Relaxed point defects in Ba5Ta2O10 (C2)

Each is one defect in a periodic cell, named by the atoms that it adds and removes. Nearby atoms may have rearranged, and its site needn't be the most stable one. Unless it was free, the lattice is the bulk crystal's, which may come from another functional.

One O vacancy (Ba15O29Ta6, charge +2), loosely relaxed in r2SCAN:
50
Lattice="3.4081 0 -9.0267 10.3038 0 0.0304 5.1519 -8.9806 0.0152" pbc="T T T"
O 11.109 -7.53 -8.994
O 16.281 -7.505 -8.976
O 5.98 -4.482 -9
O 13.7 -8.849 -8.856
O 11.282 -1.353 -8.695
Ta 5.069 -3.048 -7.767
Ta 10.141 -0.051 -7.845
Ta 10.275 -6.06 -7.75
Ba 6.905 -5.879 -6.848
Ba 12.007 -3.182 -6.786
O 6.69 -2.891 -6.762
O 4.241 -1.601 -6.786
Ba 6.662 -0.103 -6.826
O 9.39 -7.401 -6.696
O 11.916 -6.057 -6.746
O 9.569 -4.629 -6.674
O 9.43 -1.343 -6.665
O 14.602 -4.403 -6.646
O 15.534 -7.84 -6.35
Ba 13.83 -6.283 -4.865
Ba 8.516 -3.182 -4.861
Ba 3.368 -0.161 -4.766
O 12.022 -2.053 -4.557
O 12.099 -8.229 -4.501
O 6.809 -5.056 -4.497
Ba 10.375 -6.2 -4.21
Ba 5.158 -3.147 -4.174
Ba 10.226 -0.266 -4.109
O 6.962 -8.874 -2.353
O 9.366 -4.365 -2.397
O 9.377 -7.58 -2.269
O 14.535 -7.378 -2.298
O 12.105 -5.936 -2.26
O 4.18 -4.602 -2.325
O 4.258 -1.329 -2.324
Ba 6.828 -6.014 -2.224
Ba 12.037 -3.046 -2.215
O 9.333 -1.575 -2.157
Ba 6.858 -0.042 -2.194
O 6.934 -2.853 -2.15
Ta 13.716 -6.023 -1.251
Ta 8.601 -3.089 -1.261
Ta 3.337 0 -1.294
Ba 10.276 -5.977 -0.11
O 2.529 -1.492 -0.111
Ba 10.307 -0.022 -0.082
O 5.162 -5.968 -0.011
O 7.728 -4.529 -0.029
Ba 5.092 -3.084 -0.028
O 10.286 -3.086 0.002

One Ba vacancy (Ba14O30Ta6, charge -2), loosely relaxed in r2SCAN:
50
Lattice="3.4081 0 -9.0267 10.3038 0 0.0304 5.1519 -8.9806 0.0152" pbc="T T T"
O 13.706 -3.053 -8.983
O 11.183 -7.536 -8.918
O 5.971 -4.524 -8.933
Ba 8.592 -3.019 -8.923
O 11.186 -1.476 -8.892
Ta 10.303 -6.006 -7.715
Ta 5.111 -3.033 -7.73
Ta 10.314 -0.001 -7.73
O 14.554 -7.542 -6.811
Ba 6.923 -5.965 -6.799
O 9.447 -4.582 -6.817
Ba 11.916 -3.045 -6.769
O 4.364 -1.502 -6.827
Ba 6.911 -0.109 -6.795
O 11.873 -5.854 -6.652
O 6.693 -2.958 -6.702
O 9.478 -1.318 -6.671
O 17.021 -8.809 -6.627
O 9.445 -7.314 -6.61
O 14.537 -4.282 -6.582
Ba 13.8 -6.169 -4.773
Ba 3.466 -0.185 -4.813
O 11.864 -8.172 -4.488
O 6.11 -5.734 -4.486
O 12.137 -2.16 -4.48
Ba 10.324 -6.008 -4.201
Ba 5.519 -3.234 -4.219
Ba 10.26 -0.385 -4.217
O 4.273 -1.344 -2.419
O 6.98 -8.904 -2.273
O 9.347 -7.542 -2.296
O 14.498 -7.384 -2.333
O 12.141 -5.859 -2.28
O 9.408 -4.401 -2.306
Ba 6.889 -6.089 -2.172
O 4.228 -4.538 -2.231
Ba 12.09 -3.04 -2.174
O 6.955 -2.901 -2.153
Ba 6.907 -0.048 -2.192
O 9.419 -1.554 -2.139
Ta 8.626 -3.051 -1.269
Ta 3.465 -0.044 -1.287
Ta 13.758 -6.013 -1.25
O 2.615 -1.537 -0.091
O 5.174 -0.041 -0.052
O 12.881 -7.467 -0.016
O 5.182 -6.068 -0.044
Ba 10.312 -6.025 0.023
O 7.753 -4.535 -0.022
Ba 0.027 -0.039 0.001

One Ba vacancy (Ba14O30Ta6, charge -1, atomic moments summing to 0.9 μB), loosely relaxed in r2SCAN:
50
Lattice="3.4081 0 -9.0267 10.3038 0 0.0304 5.1519 -8.9806 0.0152" pbc="T T T"
O 13.703 -3.041 -8.973
Ba 3.443 -0.037 -9.026
O 11.173 -7.525 -8.937
O 16.266 -4.517 -8.927
Ba 8.595 -3.02 -8.918
O 11.184 -1.458 -8.905
Ta 15.47 -8.974 -7.706
Ta 10.306 -6.011 -7.702
Ta 5.111 -3.034 -7.725
O 14.543 -7.55 -6.797
Ba 6.932 -5.955 -6.825
O 9.45 -4.591 -6.801
Ba 11.91 -3.041 -6.788
O 4.377 -1.508 -6.808
Ba 6.922 -0.128 -6.84
O 6.701 -2.969 -6.708
O 9.48 -1.322 -6.679
O 17.016 -8.813 -6.611
O 9.447 -7.321 -6.605
O 11.866 -5.878 -6.622
O 14.559 -4.293 -6.568
Ba 13.797 -6.148 -4.78
Ba 3.466 -0.155 -4.824
O 11.834 -8.239 -4.488
O 6.156 -5.791 -4.481
O 12.142 -2.205 -4.483
Ba 10.273 -5.933 -4.194
Ba 5.525 -3.195 -4.205
Ba 10.257 -0.366 -4.212
O 4.277 -1.342 -2.432
O 6.983 -8.92 -2.294
O 9.347 -7.543 -2.32
O 14.488 -7.392 -2.343
O 12.139 -5.882 -2.306
O 4.232 -4.559 -2.271
O 9.401 -4.397 -2.291
Ba 6.905 -0.043 -2.154
Ba 6.894 -6.07 -2.139
Ba 12.097 -3.039 -2.148
O 6.95 -2.91 -2.137
O 9.416 -1.553 -2.148
Ta 13.756 -6.014 -1.261
Ta 8.629 -3.034 -1.263
Ta 3.469 -0.039 -1.304
O 2.624 -1.522 -0.084
O 5.168 -0.029 -0.06
O 12.88 -7.46 -0.012
O 5.168 -6.058 -0.04
Ba 10.312 -6.019 0.025
O 7.76 -4.533 0.004

One interstitial O atom (Ba15O31Ta6, charge -2), loosely relaxed in r2SCAN:
52
Lattice="3.4081 0 -9.0267 10.3038 0 0.0304 5.1519 -8.9806 0.0152" pbc="T T T"
O 8.547 -6.081 -9.005
O 16.199 -4.574 -8.979
O 11.169 -1.503 -8.962
Ba 13.701 -0.022 -8.995
O 11.151 -7.517 -8.933
Ta 5.112 -3.045 -7.781
Ta 10.276 -0.026 -7.771
Ta 10.291 -6.022 -7.723
Ba 6.842 -6.023 -6.859
O 6.766 -3.094 -6.903
O 9.455 -4.584 -6.777
Ba 11.971 -3.028 -6.824
O 4.337 -1.6 -6.777
O 17.045 -8.874 -6.712
O 14.64 -7.589 -6.711
O 11.884 -5.822 -6.71
O 14.551 -4.36 -6.676
O 9.515 -1.384 -6.664
O 9.473 -7.356 -6.613
Ba 6.851 -0.08 -6.639
Ba 13.741 -6.092 -4.797
Ba 8.458 -3.158 -4.791
Ba 3.494 -0.197 -4.818
O 11.969 -7.686 -4.498
O 6.798 -5.288 -4.508
O 12.054 -2.158 -4.495
O 6.731 -1.461 -4.522
Ba 10.244 -6.043 -4.196
Ba 5.097 -3.194 -4.212
Ba 10.312 -0.187 -4.201
O 14.516 -7.359 -2.365
Ba 6.812 -0.091 -2.394
O 6.946 -8.876 -2.27
O 9.358 -7.592 -2.279
O 12.129 -5.798 -2.315
O 9.391 -4.389 -2.296
O 9.335 -1.632 -2.319
O 4.175 -1.391 -2.323
Ba 6.831 -6.015 -2.155
O 4.256 -4.579 -2.166
Ba 12.008 -3.023 -2.164
O 6.908 -3.067 -2.135
Ta 13.683 -6.032 -1.26
Ta 8.556 -3.035 -1.247
Ta 3.409 -0.024 -1.242
O 12.829 -7.511 -0.053
O 2.524 -1.516 -0.065
Ba 10.282 -6.024 0.021
O 7.74 -4.555 -0.008
Ba 5.136 -3.038 0.002
O 10.282 -3.011 0.007
O 5.139 -0.05 0.013

One interstitial O atom (Ba15O31Ta6, charge -1, atomic moments summing to 0.9 μB), loosely relaxed in r2SCAN:
52
Lattice="3.4081 0 -9.0267 10.3038 0 0.0304 5.1519 -8.9806 0.0152" pbc="T T T"
O 8.547 -6.047 -9.007
O 16.217 -4.568 -8.978
O 11.143 -7.503 -8.946
O 11.167 -1.508 -8.948
Ta 5.102 -3.049 -7.781
Ta 10.284 -6.02 -7.718
Ta 10.284 -0.031 -7.743
O 6.75 -3.035 -6.867
Ba 6.844 -6.022 -6.846
Ba 11.973 -3.033 -6.814
O 4.312 -1.607 -6.8
Ba 6.845 -0.075 -6.803
O 17.04 -8.872 -6.691
O 14.634 -7.582 -6.71
O 11.873 -5.872 -6.668
O 9.468 -4.583 -6.743
O 14.569 -4.366 -6.652
O 9.499 -1.382 -6.654
O 9.468 -7.357 -6.618
Ba 13.754 -6.103 -4.806
Ba 8.441 -3.121 -4.816
Ba 3.486 -0.214 -4.834
O 12.025 -7.922 -4.493
O 6.797 -5.227 -4.509
O 12.042 -2.169 -4.49
O 6.665 -1.201 -4.527
Ba 10.248 -6.079 -4.18
Ba 5.13 -3.17 -4.192
Ba 10.31 -0.191 -4.185
O 14.535 -7.357 -2.354
O 6.953 -8.872 -2.287
O 9.368 -7.598 -2.291
O 12.128 -5.869 -2.336
O 9.377 -4.383 -2.342
O 9.338 -1.623 -2.296
O 4.18 -1.4 -2.327
Ba 6.832 -6.017 -2.168
O 4.227 -4.58 -2.216
O 6.915 -3.028 -2.162
Ba 12.011 -3.038 -2.168
Ba 6.832 -0.095 -2.228
Ta 13.694 -6.034 -1.259
Ta 8.566 -3.044 -1.251
Ta 3.404 -0.03 -1.267
O 2.517 -1.513 -0.074
O 12.847 -7.509 -0.041
Ba 10.286 -6.04 0.023
O 7.742 -4.554 -0.009
Ba 5.129 -3.039 0.001
O 10.281 -3.049 0.001
O 5.142 -0.045 0.009
Ba 10.291 -0.031 0.025

One interstitial Ba atom (Ba16O30Ta6, charge +2), loosely relaxed in r2SCAN:
52
Lattice="3.4081 0 -9.0267 10.3038 0 0.0304 5.1519 -8.9806 0.0152" pbc="T T T"
O 13.753 -8.911 -8.969
O 8.588 -6.042 -9.003
Ba 8.57 -3.073 -9.006
O 13.741 -3.125 -8.982
Ba 13.725 -0.05 -8.989
O 16.194 -7.472 -8.921
O 11.133 -1.58 -8.929
O 16.258 -4.62 -8.801
Ta 10.371 -6.036 -7.876
Ta 5.151 -2.933 -7.702
Ta 10.328 -0.171 -7.691
Ba 14.18 -6.038 -7.615
O 9.569 -7.409 -6.775
O 9.544 -4.654 -6.8
Ba 11.98 -3.075 -6.795
O 6.78 -2.882 -6.753
O 4.447 -1.424 -6.848
Ba 6.885 -0.073 -6.81
O 11.994 -0.056 -6.786
Ba 7.122 -6.199 -6.731
O 9.505 -1.534 -6.692
O 11.879 -5.927 -6.645
O 14.83 -7.883 -6.28
O 14.6 -4.069 -6.342
Ba 8.526 -3.22 -4.89
Ba 3.398 -0.313 -4.842
Ba 10.358 -6.259 -4.557
O 12.037 -8.166 -4.475
O 6.832 -5.226 -4.501
O 12.03 -2.242 -4.475
Ba 13.748 -6.26 -4.39
Ba 5.196 -3.19 -4.092
Ba 10.34 -0.331 -4.145
O 9.249 -7.881 -2.67
O 9.443 -4.082 -2.606
Ba 6.634 -6.179 -2.258
O 12.19 -5.923 -2.319
O 6.979 -2.877 -2.254
O 4.263 -1.521 -2.263
O 14.499 -7.409 -2.171
O 4.221 -4.652 -2.186
Ba 12.069 -3.069 -2.155
O 1.768 -0.051 -2.221
Ba 6.866 -0.068 -2.165
O 9.326 -1.433 -2.12
Ba 9.89 -6.034 -1.329
Ta 8.584 -2.936 -1.281
Ta 3.404 -0.156 -1.29
Ta 13.685 -6.035 -1.076
O 7.806 -4.62 -0.159
O 2.611 -1.563 -0.057
O 7.879 -7.48 -0.039

One interstitial Ta atom (Ba15O30Ta7, charge +5), loosely relaxed in r2SCAN:
52
Lattice="3.4081 0 -9.0267 10.3038 0 0.0304 5.1519 -8.9806 0.0152" pbc="T T T"
O 10.977 -4.473 -8.962
O 11.154 -1.406 -8.954
O 8.539 -6.127 -8.918
O 11.545 -7.262 -8.505
Ta 10.045 -5.78 -7.864
Ta 4.936 -3.23 -7.817
Ta 10.234 -0.07 -7.842
O 14.021 -7.59 -6.913
Ba 6.998 -0.984 -6.917
Ba 6.699 -5.985 -6.833
O 6.628 -3.284 -6.8
O 4.362 -1.704 -6.78
O 14.499 -4.518 -6.701
Ba 11.948 -2.892 -6.749
O 16.821 -8.645 -6.637
O 10.038 -7.325 -6.575
Ta 12.152 -7.223 -6.599
O 9.347 -4.663 -6.593
O 9.535 -1.368 -6.61
O 11.982 -5.454 -6.238
Ba 3.445 -0.05 -4.977
O 12.054 -8.066 -4.899
Ba 8.375 -3.276 -4.707
Ba 14.198 -6.062 -4.486
O 6.511 -5.262 -4.454
O 12.24 -2.019 -4.465
Ba 5.001 -3.075 -4.229
Ba 10.449 -0.242 -4.152
Ba 10.254 -6.03 -4.09
O 4.213 -1.371 -2.478
O 12.177 -5.96 -2.433
Ba 12.045 -8.974 -2.29
O 9.238 -4.375 -2.327
O 6.921 -2.823 -2.277
O 9.368 -1.617 -2.294
O 9.427 -7.6 -2.25
O 14.514 -7.451 -2.206
Ba 6.889 -6.07 -2.186
O 4.261 -4.657 -2.215
Ba 12.007 -3.018 -2.227
O 6.96 -8.767 -2.1
Ta 8.536 -2.954 -1.279
Ta 3.504 -0.119 -1.324
Ta 13.635 -6.061 -1.243
Ba 10.334 -5.948 -0.284
Ba 5.069 -3.043 -0.249
O 2.573 -1.553 -0.125
O 12.688 -7.474 -0.031
O 12.795 -4.587 -0.015
O 10.217 -3.071 -0.009
O 5.133 -0.225 -0.04
Ba 10.347 -0.096 -0.025

O in place of one Ba atom (Ba14O31Ta6, charge +2), loosely relaxed in r2SCAN:
51
Lattice="3.4081 0 -9.0267 10.3038 0 0.0304 5.1519 -8.9806 0.0152" pbc="T T T"
O 8.55 -5.975 -8.996
O 5.998 -4.49 -9.016
O 11.185 -1.488 -8.956
O 10.891 -4.489 -8.881
O 13.692 -3.035 -8.858
O 11.116 -7.472 -8.791
Ta 10.285 -6.103 -7.803
Ta 5.079 -3.106 -7.786
Ta 10.297 -0.055 -7.761
Ba 6.717 -6.102 -6.908
O 6.754 -2.954 -6.807
Ba 11.925 -2.975 -6.757
Ba 6.975 -0.276 -6.805
O 17.033 -8.874 -6.685
O 14.593 -7.603 -6.741
O 4.511 -1.599 -6.691
O 9.516 -1.401 -6.723
O 14.697 -4.413 -6.563
O 9.231 -7.03 -6.521
O 11.575 -5.624 -6.497
O 8.789 -4.234 -6.452
O 8.599 -4.025 -5.143
Ba 13.563 -6.186 -4.854
Ba 3.483 -0.094 -4.865
O 11.74 -8.211 -4.552
O 7.612 -4.901 -4.618
O 12.246 -2.162 -4.461
Ba 5.431 -3.047 -4.264
Ba 10.236 -0.481 -4.24
Ba 10.23 -5.986 -4.07
O 14.547 -7.41 -2.406
O 4.342 -4.669 -2.422
O 4.271 -1.365 -2.447
O 6.989 -8.817 -2.302
O 12.176 -5.879 -2.309
O 9.352 -7.524 -2.177
Ba 6.922 -5.995 -2.178
Ba 12.016 -3.08 -2.188
O 6.954 -2.933 -2.187
Ba 6.876 -0.017 -2.212
O 9.482 -1.653 -2.135
O 9.348 -4.509 -2.015
Ta 13.8 -6.048 -1.328
Ta 3.456 -0.105 -1.339
Ta 8.557 -3.002 -1.226
O 12.898 -7.48 -0.08
Ba 5.111 -2.996 -0.063
O 2.556 -1.498 -0.122
Ba 10.362 -6.084 -0.027
O 5.151 -0.058 -0.038
Ba 10.303 -0.077 -0.02

O in place of one Ba atom (Ba14O31Ta6, charge -2), loosely relaxed in r2SCAN:
51
Lattice="3.4081 0 -9.0267 10.3038 0 0.0304 5.1519 -8.9806 0.0152" pbc="T T T"
Ba 8.603 -8.977 -9.007
O 5.984 -4.461 -8.97
O 11.211 -7.473 -8.91
Ba 8.608 -2.979 -8.928
O 13.717 -2.985 -8.947
O 11.217 -1.422 -8.893
Ta 15.471 -8.934 -7.725
Ta 10.319 -5.948 -7.706
Ta 5.125 -2.987 -7.733
Ba 6.926 -5.944 -6.902
O 14.552 -7.503 -6.812
O 9.46 -4.52 -6.833
Ba 11.932 -2.977 -6.765
O 4.383 -1.462 -6.815
Ba 6.916 -0.072 -6.806
O 6.725 -2.886 -6.735
O 9.505 -1.279 -6.678
O 17.034 -8.742 -6.647
O 9.458 -7.274 -6.64
O 11.873 -5.774 -6.631
O 14.613 -4.264 -6.561
Ba 13.669 -6.143 -4.79
Ba 3.502 -0.119 -4.817
O 11.846 -8.121 -4.51
O 6.031 -5.994 -4.487
O 7.4 -5.326 -4.465
O 12.128 -2.071 -4.485
Ba 10.188 -5.86 -4.215
Ba 5.65 -3.246 -4.228
Ba 10.278 -0.309 -4.221
O 14.493 -7.346 -2.352
O 4.294 -1.305 -2.44
O 7.003 -8.85 -2.261
O 9.381 -7.498 -2.27
O 12.147 -5.796 -2.312
O 4.265 -4.519 -2.291
Ba 12.06 -8.974 -2.199
O 9.468 -4.331 -2.236
Ba 12.088 -2.978 -2.189
Ba 6.915 -6.081 -2.067
O 6.973 -2.835 -2.126
O 9.447 -1.501 -2.142
Ta 13.758 -5.96 -1.29
Ta 3.499 -0.016 -1.295
Ta 8.642 -2.973 -1.248
O 2.627 -1.487 -0.098
O 5.188 -0.021 -0.054
O 12.865 -7.417 -0.048
O 5.161 -6.015 -0.042
Ba 10.326 -5.969 0.003
O 7.767 -4.486 -0.012

O in place of one Ba atom (Ba14O31Ta6, charge -4), loosely relaxed in r2SCAN:
51
Lattice="3.4081 0 -9.0267 10.3038 0 0.0304 5.1519 -8.9806 0.0152" pbc="T T T"
O 6.004 -4.448 -8.965
O 13.781 -3.001 -8.962
Ba 8.602 -2.945 -8.999
O 11.082 -7.478 -8.908
Ba 13.754 -5.948 -8.932
Ta 15.477 -8.945 -7.802
Ta 10.28 -5.969 -7.729
Ta 5.176 -2.942 -7.734
O 9.575 -1.405 -6.875
O 17.086 -8.846 -6.773
O 14.672 -7.562 -6.784
Ba 6.79 -5.951 -6.82
O 9.578 -4.423 -6.841
Ba 12.051 -3.024 -6.807
O 9.27 -7.171 -6.681
O 11.848 -5.952 -6.67
O 6.799 -2.892 -6.737
O 4.337 -1.55 -6.701
Ba 12.095 -8.915 -6.576
O 14.693 -4.289 -6.622
Ba 8.778 -3.04 -4.785
Ba 3.343 -0.064 -4.797
O 10.788 -8.338 -4.483
O 7.044 -5.158 -4.496
O 11.654 -2.267 -4.508
O 8.05 -0.743 -4.485
Ba 15.429 -8.843 -4.258
Ba 5.275 -3.24 -4.257
Ba 10.493 -5.979 -4.222
Ba 12.041 -8.958 -2.387
O 4.228 -1.288 -2.357
O 7.008 -8.833 -2.261
O 14.656 -7.277 -2.278
O 9.5 -4.285 -2.315
O 7.047 -2.886 -2.267
Ba 6.951 -5.952 -2.17
O 12.132 -5.877 -2.239
O 4.234 -4.429 -2.239
Ba 12.065 -2.917 -2.173
O 9.309 -7.38 -2.119
O 9.578 -1.529 -2.134
Ta 13.778 -5.933 -1.303
Ta 8.663 -2.927 -1.257
Ta 8.62 -8.917 -1.221
O 12.927 -7.444 -0.072
Ba 5.182 -8.923 0.003
O 10.342 -8.941 -0.036
O 5.156 -5.882 -0.021
O 7.821 -4.495 -0.043
O 7.838 -1.471 0.003
O 2.594 -1.429 -0.011

O in place of one Ba atom (Ba14O31Ta6, charge +1, atomic moments summing to 0.9 μB), loosely relaxed in r2SCAN:
51
Lattice="3.4081 0 -9.0267 10.3038 0 0.0304 5.1519 -8.9806 0.0152" pbc="T T T"
O 8.55 -5.979 -9.006
Ba 8.507 -3.008 -9.006
O 10.914 -4.484 -8.878
O 13.661 -3.091 -8.885
O 11.187 -1.457 -8.924
O 11.124 -7.426 -8.818
Ta 10.279 -6.092 -7.774
Ta 5.084 -3.062 -7.733
Ta 10.271 -0.034 -7.74
Ba 6.757 -6.065 -6.918
O 14.541 -7.562 -6.771
O 6.705 -2.887 -6.806
O 4.35 -1.56 -6.769
Ba 6.913 -0.217 -6.834
Ba 11.926 -2.986 -6.75
O 9.48 -1.371 -6.705
O 16.978 -8.816 -6.638
O 9.296 -7.178 -6.575
O 9.022 -4.366 -6.57
O 11.639 -5.687 -6.506
O 14.704 -4.391 -6.513
O 8.701 -4.087 -5.233
Ba 3.421 -0.127 -4.859
Ba 13.598 -6.179 -4.822
O 7.683 -4.974 -4.659
O 11.811 -8.269 -4.52
O 12.15 -2.156 -4.453
Ba 5.549 -3.032 -4.265
Ba 10.179 -0.483 -4.236
Ba 10.23 -6.018 -4.09
O 4.249 -1.368 -2.463
O 14.529 -7.41 -2.389
O 4.36 -4.675 -2.438
O 6.983 -8.798 -2.307
O 12.172 -5.856 -2.331
O 9.378 -7.538 -2.185
Ba 6.926 -5.998 -2.179
Ba 12.008 -3.075 -2.163
Ba 6.885 -0.024 -2.161
O 9.318 -4.506 -2.063
O 6.945 -2.902 -2.139
O 9.476 -1.652 -2.117
Ta 13.779 -6.024 -1.321
Ta 3.454 -0.102 -1.349
Ta 8.577 -3.02 -1.194
O 12.878 -7.462 -0.081
O 2.532 -1.471 -0.12
Ba 10.35 -6.049 -0.009
O 2.587 -4.496 0.005
O 5.131 -0.065 -0.035
Ba 10.293 -0.057 0.01

O in place of one Ba atom (Ba14O31Ta6, charge -3, atomic moments summing to 0.9 μB), loosely relaxed in r2SCAN:
51
Lattice="3.4081 0 -9.0267 10.3038 0 0.0304 5.1519 -8.9806 0.0152" pbc="T T T"
O 6.017 -4.436 -8.969
Ba 8.609 -2.951 -8.993
O 11.254 -1.466 -8.98
O 11.11 -7.45 -8.945
Ba 13.761 -5.95 -8.925
Ta 15.484 -8.928 -7.758
Ta 10.292 -5.964 -7.724
Ta 5.173 -2.949 -7.748
Ba 12.088 -8.921 -6.753
O 14.637 -7.556 -6.774
Ba 6.803 -5.938 -6.803
O 9.578 -4.439 -6.809
Ba 12.067 -3.033 -6.792
O 6.799 -2.856 -6.764
O 9.549 -1.369 -6.811
O 17.068 -8.8 -6.709
O 11.863 -5.941 -6.674
O 4.319 -1.536 -6.75
O 9.354 -7.207 -6.64
O 14.696 -4.28 -6.632
Ba 8.74 -3.035 -4.801
Ba 3.348 -0.095 -4.808
O 10.971 -8.547 -4.485
O 7.087 -5.102 -4.498
O 11.717 -2.165 -4.512
O 7.77 -0.719 -4.491
Ba 15.363 -8.867 -4.234
Ba 10.539 -6.037 -4.205
Ba 5.29 -3.194 -4.244
O 9.492 -4.275 -2.355
O 4.209 -1.309 -2.375
O 7.006 -8.8 -2.308
O 14.64 -7.296 -2.251
Ba 12.058 -8.971 -2.211
O 9.355 -7.428 -2.213
Ba 6.944 -5.936 -2.183
O 12.135 -5.875 -2.22
O 4.261 -4.449 -2.232
O 7.025 -2.891 -2.224
Ba 12.062 -2.925 -2.191
O 9.501 -1.51 -2.185
Ta 8.609 -8.923 -1.265
Ta 13.787 -5.924 -1.287
Ta 8.663 -2.944 -1.255
O 10.337 -8.951 -0.043
Ba 5.184 -8.925 0.001
O 12.922 -7.441 -0.035
O 5.158 -5.903 0.011
O 7.824 -4.487 -0.038
O 10.373 -3 0.031
O 2.58 -1.405 -0.049

O in place of one Ta atom (Ba15O31Ta5, charge -1), loosely relaxed in r2SCAN:
51
Lattice="3.4081 0 -9.0267 10.3038 0 0.0304 5.1519 -8.9806 0.0152" pbc="T T T"
O 11.006 -7.528 -8.953
O 6.095 -4.405 -8.995
Ta 10.27 -6.047 -7.776
Ta 5.131 -3.032 -7.79
O 15.417 -8.957 -7.082
Ba 6.839 -6.021 -6.891
Ba 12.008 -3.085 -6.863
O 9.572 -4.52 -6.769
O 6.774 -2.799 -6.76
O 4.264 -1.61 -6.773
Ba 6.821 -0.042 -6.832
O 11.895 -6.019 -6.71
O 16.775 -8.889 -6.565
O 9.359 -7.332 -6.644
O 14.72 -4.421 -6.619
O 9.587 -1.169 -6.575
O 14.73 -7.78 -6.529
Ba 8.582 -3.215 -4.793
Ba 3.322 -0.236 -4.778
Ba 13.685 -6.176 -4.74
O 6.933 -5.141 -4.562
O 12.006 -2.18 -4.541
O 12.102 -8.316 -4.375
Ba 10.324 -6.26 -4.17
Ba 5.233 -3.114 -4.23
Ba 10.217 -0.187 -4.031
O 14.608 -7.269 -2.37
O 12.21 -5.789 -2.406
O 9.458 -4.439 -2.439
O 7.03 -2.926 -2.355
O 4.177 -1.365 -2.424
O 6.881 -8.843 -2.342
O 9.298 -7.572 -2.303
O 4.303 -4.47 -2.342
Ba 6.877 -6.041 -2.223
Ba 12.008 -3.051 -2.203
O 9.469 -1.667 -2.235
Ba 6.851 -0.054 -1.908
Ta 13.779 -5.933 -1.276
Ta 8.592 -3.097 -1.263
Ta 3.363 -0.058 -1.282
O 12.942 -7.231 -0.126
O 7.784 -4.646 -0.088
O 2.423 -1.503 -0.1
O 4.844 -0.009 -0.053
Ba 10.328 -6.118 -0.042
O 5.189 -5.923 -0.008
O 10.381 -3.196 0.027
Ba 5.21 -2.942 -0.013
O 7.917 -1.804 0.003
Ba 10.189 -0.054 0.007

O in place of one Ta atom (Ba15O31Ta5, charge -3), relaxed in r2SCAN:
51
Lattice="3.4081 0 -9.0267 10.3038 0 0.0304 5.1519 -8.9806 0.0152" pbc="T T T"
O 8.588 -5.922 -8.956
Ta 10.31 -5.926 -7.782
Ta 5.134 -3.058 -7.82
O 9.789 -0.148 -7.111
Ba 12.051 -8.945 -6.889
O 11.995 -6.022 -6.883
Ba 6.824 -6.465 -6.754
O 14.815 -4.558 -6.816
Ba 11.914 -2.619 -6.776
O 4.183 -1.704 -6.809
O 9.518 -7.29 -6.668
O 9.645 -4.5 -6.656
O 6.704 -2.743 -6.745
O 14.545 -7.87 -6.481
O 9.336 -1.303 -6.305
O 17.259 -8.877 -5.69
Ba 13.661 -6.018 -4.843
Ba 8.38 -3.218 -4.814
Ba 3.911 -0.079 -4.775
O 6.676 -5.147 -4.599
O 12.581 -3.733 -4.593
O 11.905 -8.183 -4.418
Ba 5.017 -3.195 -4.272
Ba 10.458 -5.975 -4.213
Ba 15.362 -8.948 -4.116
O 9.231 -7.577 -2.462
O 9.542 -1.831 -2.515
O 9.3 -4.538 -2.386
O 6.987 -2.836 -2.366
O 4.087 -1.418 -2.409
O 6.785 -8.922 -2.28
O 14.558 -7.276 -2.298
O 12.167 -5.789 -2.266
Ba 12.031 -2.985 -2.257
Ba 6.844 -5.987 -2.248
O 4.422 -4.508 -2.23
Ba 12.012 -8.909 -1.92
Ta 8.487 -8.973 -1.327
Ta 8.596 -3.025 -1.319
Ta 13.762 -5.897 -1.212
O 10.011 -8.917 -0.162
O 7.676 -4.468 -0.072
O 2.744 -4.3 -0.056
O 10.359 -3.181 -0.058
O 8.054 -1.587 -0.139
O 2.439 -1.441 -0.076
Ba 15.448 -8.971 -0.017
O 7.627 -7.445 -0.031
O 12.935 -7.204 -0.04
Ba 10.31 -6.042 -0.026
Ba 5.157 -2.904 -0.049

O in place of one Ta atom (Ba15O31Ta5, charge -2, atomic moments summing to 0.9 μB), loosely relaxed in r2SCAN:
51
Lattice="3.4081 0 -9.0267 10.3038 0 0.0304 5.1519 -8.9806 0.0152" pbc="T T T"
O 11.034 -7.487 -8.976
Ba 13.587 -0.033 -8.945
Ta 10.283 -6.009 -7.788
Ta 5.124 -3.058 -7.805
O 10.016 -0.065 -7.008
Ba 6.823 -6.091 -6.872
Ba 11.996 -3.002 -6.876
Ba 6.79 -0.043 -6.851
O 11.924 -5.93 -6.759
O 9.548 -4.517 -6.759
O 6.738 -2.819 -6.758
O 4.264 -1.621 -6.84
O 14.709 -4.447 -6.653
O 9.471 -7.318 -6.646
O 14.519 -7.885 -6.458
O 9.365 -1.256 -6.508
O 17.217 -8.652 -6.23
Ba 13.658 -6.195 -4.772
Ba 8.503 -3.22 -4.799
Ba 3.569 -0.235 -4.748
O 6.835 -5.123 -4.561
O 12.332 -2.34 -4.53
O 11.882 -8.278 -4.388
Ba 10.304 -6.195 -4.191
Ba 5.139 -3.166 -4.232
Ba 10.396 -0.188 -4.174
O 14.573 -7.3 -2.415
O 12.221 -5.767 -2.43
O 9.405 -4.48 -2.422
O 7.023 -2.875 -2.378
O 6.899 -8.852 -2.337
O 9.313 -7.584 -2.325
O 4.356 -4.493 -2.297
O 9.514 -1.724 -2.347
O 4.215 -1.401 -2.343
Ba 6.871 -6.052 -2.242
Ba 12.019 -3.042 -2.195
Ba 6.835 -0.035 -1.921
Ta 13.78 -5.954 -1.294
Ta 8.599 -3.064 -1.3
Ta 3.372 -0.056 -1.276
O 12.915 -7.224 -0.132
O 7.72 -4.586 -0.108
O 2.425 -1.499 -0.104
O 9.994 -8.95 -0.028
Ba 10.308 -6.121 -0.041
O 5.175 -5.967 -0.01
O 2.694 -4.401 0.005
O 10.357 -3.223 -0.002
Ba 5.195 -2.922 -0.005
O 7.972 -1.732 -0.036
